Relaxed surfaces of Ni21B6Sc2 (Fm-3m)

Miller indices refer to the conventional cell with roughly a = 10.5 Å. A slab's termination, or an adsorbate's site, needn't be the most stable one. Unless it was free, the lattice is the bulk crystal's, which may come from another functional.

A (111) slab with H added as an adsorbate (12 B, 1 H, 42 Ni and 4 Sc atoms), relaxed in RPBE with the first 40 atoms held:
59
Lattice="7.5391 0 0 -3.7695 6.529 0 0 0 26.2429" pbc="T T F"
Ni 0 0 6.32
Sc 0 4.353 6.75
B 1.682 0.971 6.979
B 5.857 0.971 6.979
B 3.77 4.586 6.979
Ni 3.77 0.722 7.284
Ni 2.51 2.904 7.284
Ni 5.029 2.904 7.284
Ni 0 2.042 7.614
Ni -2.001 5.508 7.614
Ni 2.001 5.508 7.614
Ni 1.723 0.995 9.025
Ni 5.816 0.995 9.025
Ni 3.77 4.54 9.025
Ni -1.274 3.617 9.307
Ni 1.274 3.617 9.307
Ni 0 5.824 9.307
B 0 1.997 9.722
B -2.04 5.53 9.722
B 2.04 5.53 9.722
Sc 3.77 2.176 9.848
Ni 0 0 10.419
Ni 2.495 0.03 11.387
Ni 5.044 0.03 11.387
Ni 1.274 2.146 11.387
Ni 6.265 2.146 11.387
Ni 0 4.353 11.387
Ni 2.548 4.353 11.387
Ni 4.991 4.353 11.387
Ni 3.77 2.176 12.356
Sc 0 0 12.926
B 3.77 0.179 13.053
B 2.04 3.175 13.053
B 5.499 3.175 13.053
Ni 0 2.882 13.468
Ni -1.274 5.088 13.468
Ni 1.274 5.088 13.468
Ni 2.047 1.182 13.762
Ni 5.492 1.182 13.762
Ni 3.77 4.165 13.762
Ni 3.767 0.177 15.175
Ni 2.038 3.176 15.17
Ni 5.5 3.179 15.175
Ni 0.001 1.471 15.429
Ni -2.502 5.797 15.412
Ni 2.496 5.792 15.429
B 2.069 1.195 15.864
B 5.472 1.193 15.86
B 3.769 4.14 15.864
Sc -0.006 4.356 16.244
Ni 3.774 2.174 16.73
Ni 5.028 0.014 17.432
Ni 1.269 2.195 17.428
Ni 6.271 2.167 17.432
Ni 2.503 4.333 17.428
Ni 2.536 0.013 17.456
Ni 5.027 4.326 17.456
Ni -3.764 6.526 17.487
H -2.461 5.774 18.365

A (111) slab with H added as an adsorbate (12 B, 1 H, 42 Ni and 4 Sc atoms), relaxed in RPBE with the first 41 atoms held:
59
Lattice="7.5391 0 0 -3.7695 6.529 0 0 0 26.2429" pbc="T T F"
Ni 0 0 6.299
Ni 2.521 0.012 6.304
Ni 5.018 0.012 6.304
Ni 1.271 2.177 6.304
Ni 6.268 2.177 6.304
Ni 2.519 4.339 6.304
Ni 5.02 4.339 6.304
Ni 3.77 2.176 7.013
Sc 0 4.353 7.49
B 2.067 1.193 7.876
B 5.472 1.193 7.876
B 3.77 4.143 7.876
Ni 0 1.475 8.317
Ni -2.492 5.791 8.317
Ni 2.492 5.791 8.317
Ni 3.77 0.177 8.572
Ni 2.038 3.176 8.572
Ni 5.501 3.176 8.572
Ni 2.047 1.182 9.981
Ni 5.492 1.182 9.981
Ni 3.77 4.165 9.981
Ni 0 2.882 10.275
Ni -1.274 5.088 10.275
Ni 1.274 5.088 10.275
B 3.77 0.179 10.69
B 2.04 3.175 10.69
B 5.499 3.175 10.69
Sc 0 0 10.817
Ni 3.77 2.176 11.387
Ni 2.495 0.03 12.356
Ni 5.044 0.03 12.356
Ni 1.274 2.146 12.356
Ni 6.265 2.146 12.356
Ni 0 4.353 12.356
Ni 2.548 4.353 12.356
Ni 4.991 4.353 12.356
Ni 0 0 13.324
Sc 3.77 2.176 13.895
B 0 1.997 14.021
B -2.04 5.53 14.021
B 2.04 5.53 14.021
Ni -1.281 3.613 14.459
Ni 1.281 3.613 14.459
Ni 0 5.831 14.459
Ni 1.716 0.991 14.711
Ni 5.823 0.991 14.711
Ni 3.77 4.548 14.711
Ni 0 2.043 16.127
Ni -2 5.507 16.127
Ni 2 5.507 16.127
Ni 3.77 0.718 16.517
Ni 2.506 2.906 16.517
Ni 5.033 2.906 16.517
B 1.656 0.956 16.749
B 5.883 0.956 16.749
B 3.77 4.617 16.749
Sc 0 4.353 17.008
Ni 0 0 17.43
H 3.77 2.176 17.4

A (111) slab with H added as an adsorbate (12 B, 1 H, 42 Ni and 4 Sc atoms), relaxed in RPBE with the first 40 atoms held:
59
Lattice="7.5391 0 0 -3.7695 6.529 0 0 0 26.2429" pbc="T T F"
Ni 0 0 6.32
Sc 0 4.353 6.75
B 1.682 0.971 6.979
B 5.857 0.971 6.979
B 3.77 4.586 6.979
Ni 3.77 0.722 7.284
Ni 2.51 2.904 7.284
Ni 5.029 2.904 7.284
Ni 0 2.042 7.614
Ni -2.001 5.508 7.614
Ni 2.001 5.508 7.614
Ni 1.723 0.995 9.025
Ni 5.816 0.995 9.025
Ni 3.77 4.54 9.025
Ni -1.274 3.617 9.307
Ni 1.274 3.617 9.307
Ni 0 5.824 9.307
B 0 1.997 9.722
B -2.04 5.53 9.722
B 2.04 5.53 9.722
Sc 3.77 2.176 9.848
Ni 0 0 10.419
Ni 2.495 0.03 11.387
Ni 5.044 0.03 11.387
Ni 1.274 2.146 11.387
Ni 6.265 2.146 11.387
Ni 0 4.353 11.387
Ni 2.548 4.353 11.387
Ni 4.991 4.353 11.387
Ni 3.77 2.176 12.356
Sc 0 0 12.926
B 3.77 0.179 13.053
B 2.04 3.175 13.053
B 5.499 3.175 13.053
Ni 0 2.882 13.468
Ni -1.274 5.088 13.468
Ni 1.274 5.088 13.468
Ni 2.047 1.182 13.762
Ni 5.492 1.182 13.762
Ni 3.77 4.165 13.762
Ni 3.772 0.167 15.171
Ni 2.031 3.184 15.171
Ni 5.506 3.179 15.161
Ni -0.001 1.473 15.428
Ni -2.495 5.792 15.428
Ni 2.492 5.792 15.426
B 2.075 1.198 15.867
B 5.474 1.204 15.861
B 3.779 4.139 15.861
Sc -0.016 4.343 16.297
Ni 3.778 2.181 16.701
Ni 0.011 0.006 17.438
Ni 2.542 0.031 17.44
Ni 5.042 0.026 17.431
Ni 1.298 2.186 17.44
Ni 2.543 4.353 17.431
Ni -1.234 2.185 17.474
Ni -2.494 4.368 17.474
H -1.174 3.675 18.183

A (111) slab with H added as an adsorbate (12 B, 1 H, 42 Ni and 4 Sc atoms), relaxed in RPBE with the first 40 atoms held:
59
Lattice="7.5391 0 0 -3.7695 6.529 0 0 0 26.2429" pbc="T T F"
Ni 0 0 6.32
Sc 0 4.353 6.75
B 1.682 0.971 6.979
B 5.857 0.971 6.979
B 3.77 4.586 6.979
Ni 3.77 0.722 7.284
Ni 2.51 2.904 7.284
Ni 5.029 2.904 7.284
Ni 0 2.042 7.614
Ni -2.001 5.508 7.614
Ni 2.001 5.508 7.614
Ni 1.723 0.995 9.025
Ni 5.816 0.995 9.025
Ni 3.77 4.54 9.025
Ni -1.274 3.617 9.307
Ni 1.274 3.617 9.307
Ni 0 5.824 9.307
B 0 1.997 9.722
B -2.04 5.53 9.722
B 2.04 5.53 9.722
Sc 3.77 2.176 9.848
Ni 0 0 10.419
Ni 2.495 0.03 11.387
Ni 5.044 0.03 11.387
Ni 1.274 2.146 11.387
Ni 6.265 2.146 11.387
Ni 0 4.353 11.387
Ni 2.548 4.353 11.387
Ni 4.991 4.353 11.387
Ni 3.77 2.176 12.356
Sc 0 0 12.926
B 3.77 0.179 13.053
B 2.04 3.175 13.053
B 5.499 3.175 13.053
Ni 0 2.882 13.468
Ni -1.274 5.088 13.468
Ni 1.274 5.088 13.468
Ni 2.047 1.182 13.762
Ni 5.492 1.182 13.762
Ni 3.77 4.165 13.762
Ni 3.77 0.197 15.176
Ni 2.056 3.166 15.176
Ni 5.484 3.166 15.176
Ni 0 1.482 15.432
Ni -2.486 5.788 15.432
Ni 2.486 5.788 15.432
B 2.049 1.183 15.87
B 5.49 1.183 15.87
B 3.77 4.163 15.87
Sc 0 4.353 16.243
Ni 3.77 2.176 16.8
Ni 0 0 17.448
Ni 2.518 0.008 17.45
Ni 5.021 0.008 17.45
Ni 1.266 2.177 17.45
Ni 6.273 2.177 17.45
Ni 2.517 4.344 17.45
Ni 5.022 4.344 17.45
H 3.77 2.176 18.302

A (111) slab with OH added as an adsorbate (12 B, 1 H, 42 Ni, 1 O and 4 Sc atoms), relaxed in RPBE with the first 41 atoms held:
60
Lattice="7.5391 0 0 -3.7695 6.529 0 0 0 26.2429" pbc="T T F"
Ni 0 0 6.299
Ni 2.521 0.012 6.304
Ni 5.018 0.012 6.304
Ni 1.271 2.177 6.304
Ni 6.268 2.177 6.304
Ni 2.519 4.339 6.304
Ni 5.02 4.339 6.304
Ni 3.77 2.176 7.013
Sc 0 4.353 7.49
B 2.067 1.193 7.876
B 5.472 1.193 7.876
B 3.77 4.143 7.876
Ni 0 1.475 8.317
Ni -2.492 5.791 8.317
Ni 2.492 5.791 8.317
Ni 3.77 0.177 8.572
Ni 2.038 3.176 8.572
Ni 5.501 3.176 8.572
Ni 2.047 1.182 9.981
Ni 5.492 1.182 9.981
Ni 3.77 4.165 9.981
Ni 0 2.882 10.275
Ni -1.274 5.088 10.275
Ni 1.274 5.088 10.275
B 3.77 0.179 10.69
B 2.04 3.175 10.69
B 5.499 3.175 10.69
Sc 0 0 10.817
Ni 3.77 2.176 11.387
Ni 2.495 0.03 12.356
Ni 5.044 0.03 12.356
Ni 1.274 2.146 12.356
Ni 6.265 2.146 12.356
Ni 0 4.353 12.356
Ni 2.548 4.353 12.356
Ni 4.991 4.353 12.356
Ni 0 0 13.324
Sc 3.77 2.176 13.895
B 0 1.997 14.021
B -2.04 5.53 14.021
B 2.04 5.53 14.021
Ni -1.27 3.619 14.444
Ni 1.27 3.619 14.444
Ni 0 5.819 14.444
Ni 1.72 0.993 14.715
Ni 5.819 0.993 14.715
Ni 3.77 4.543 14.715
Ni 0 2.065 16.123
Ni -1.981 5.496 16.123
Ni 1.981 5.496 16.124
Ni 3.77 0.727 16.452
Ni 2.515 2.901 16.452
Ni 5.025 2.901 16.452
B 1.673 0.966 16.744
B 5.866 0.966 16.745
B 3.769 4.597 16.745
Ni 0 0 17.402
Sc 0.002 4.356 17.439
O 0.015 4.373 19.298
H 0.061 4.436 20.258

A (111) slab with OH added as an adsorbate (12 B, 1 H, 42 Ni, 1 O and 4 Sc atoms), relaxed in RPBE with the first 40 atoms held:
60
Lattice="7.5391 0 0 -3.7695 6.529 0 0 0 26.2429" pbc="T T F"
Ni 0 0 6.32
Sc 0 4.353 6.75
B 1.682 0.971 6.979
B 5.857 0.971 6.979
B 3.77 4.586 6.979
Ni 3.77 0.722 7.284
Ni 2.51 2.904 7.284
Ni 5.029 2.904 7.284
Ni 0 2.042 7.614
Ni -2.001 5.508 7.614
Ni 2.001 5.508 7.614
Ni 1.723 0.995 9.025
Ni 5.816 0.995 9.025
Ni 3.77 4.54 9.025
Ni -1.274 3.617 9.307
Ni 1.274 3.617 9.307
Ni 0 5.824 9.307
B 0 1.997 9.722
B -2.04 5.53 9.722
B 2.04 5.53 9.722
Sc 3.77 2.176 9.848
Ni 0 0 10.419
Ni 2.495 0.03 11.387
Ni 5.044 0.03 11.387
Ni 1.274 2.146 11.387
Ni 6.265 2.146 11.387
Ni 0 4.353 11.387
Ni 2.548 4.353 11.387
Ni 4.991 4.353 11.387
Ni 3.77 2.176 12.356
Sc 0 0 12.926
B 3.77 0.179 13.053
B 2.04 3.175 13.053
B 5.499 3.175 13.053
Ni 0 2.882 13.468
Ni -1.274 5.088 13.468
Ni 1.274 5.088 13.468
Ni 2.047 1.182 13.762
Ni 5.492 1.182 13.762
Ni 3.77 4.165 13.762
Ni 3.77 0.176 15.173
Ni 2.031 3.172 15.161
Ni 5.508 3.172 15.161
Ni 0 1.471 15.42
Ni -2.478 5.802 15.456
Ni 2.478 5.802 15.456
B 2.063 1.187 15.875
B 5.476 1.187 15.875
B 3.77 4.134 15.853
Sc 0 4.335 16.218
Ni 3.77 2.185 16.677
Ni 0 0.008 17.444
Ni -1.259 2.194 17.423
Ni 1.259 2.194 17.423
Ni 2.536 4.314 17.428
Ni 5.003 4.314 17.428
Ni -1.262 6.506 17.497
Ni 1.262 6.506 17.497
O 0 6.408 18.949
H 3.77 0.727 19.428

A (111) slab (12 B, 42 Ni and 4 Sc atoms), relaxed in RPBE with the first 41 atoms held:
58
Lattice="7.5391 0 0 -3.7695 6.529 0 0 0 26.2429" pbc="T T F"
Ni 0 0 6.299
Ni 2.521 0.012 6.304
Ni 5.018 0.012 6.304
Ni 1.271 2.177 6.304
Ni 6.268 2.177 6.304
Ni 2.519 4.339 6.304
Ni 5.02 4.339 6.304
Ni 3.77 2.176 7.013
Sc 0 4.353 7.49
B 2.067 1.193 7.876
B 5.472 1.193 7.876
B 3.77 4.143 7.876
Ni 0 1.475 8.317
Ni -2.492 5.791 8.317
Ni 2.492 5.791 8.317
Ni 3.77 0.177 8.572
Ni 2.038 3.176 8.572
Ni 5.501 3.176 8.572
Ni 2.047 1.182 9.981
Ni 5.492 1.182 9.981
Ni 3.77 4.165 9.981
Ni 0 2.882 10.275
Ni -1.274 5.088 10.275
Ni 1.274 5.088 10.275
B 3.77 0.179 10.69
B 2.04 3.175 10.69
B 5.499 3.175 10.69
Sc 0 0 10.817
Ni 3.77 2.176 11.387
Ni 2.495 0.03 12.356
Ni 5.044 0.03 12.356
Ni 1.274 2.146 12.356
Ni 6.265 2.146 12.356
Ni 0 4.353 12.356
Ni 2.548 4.353 12.356
Ni 4.991 4.353 12.356
Ni 0 0 13.324
Sc 3.77 2.176 13.895
B 0 1.997 14.021
B -2.04 5.53 14.021
B 2.04 5.53 14.021
Ni -1.273 3.618 14.452
Ni 1.273 3.618 14.452
Ni 0 5.823 14.452
Ni 1.722 0.994 14.719
Ni 5.817 0.994 14.719
Ni 3.77 4.541 14.719
Ni 0 2.039 16.133
Ni -2.004 5.509 16.133
Ni 2.004 5.509 16.133
Ni 3.77 0.721 16.47
Ni 2.509 2.904 16.47
Ni 5.03 2.904 16.47
B 1.685 0.973 16.766
B 5.854 0.973 16.766
B 3.77 4.583 16.766
Sc 0 4.353 16.995
Ni 0 0 17.429
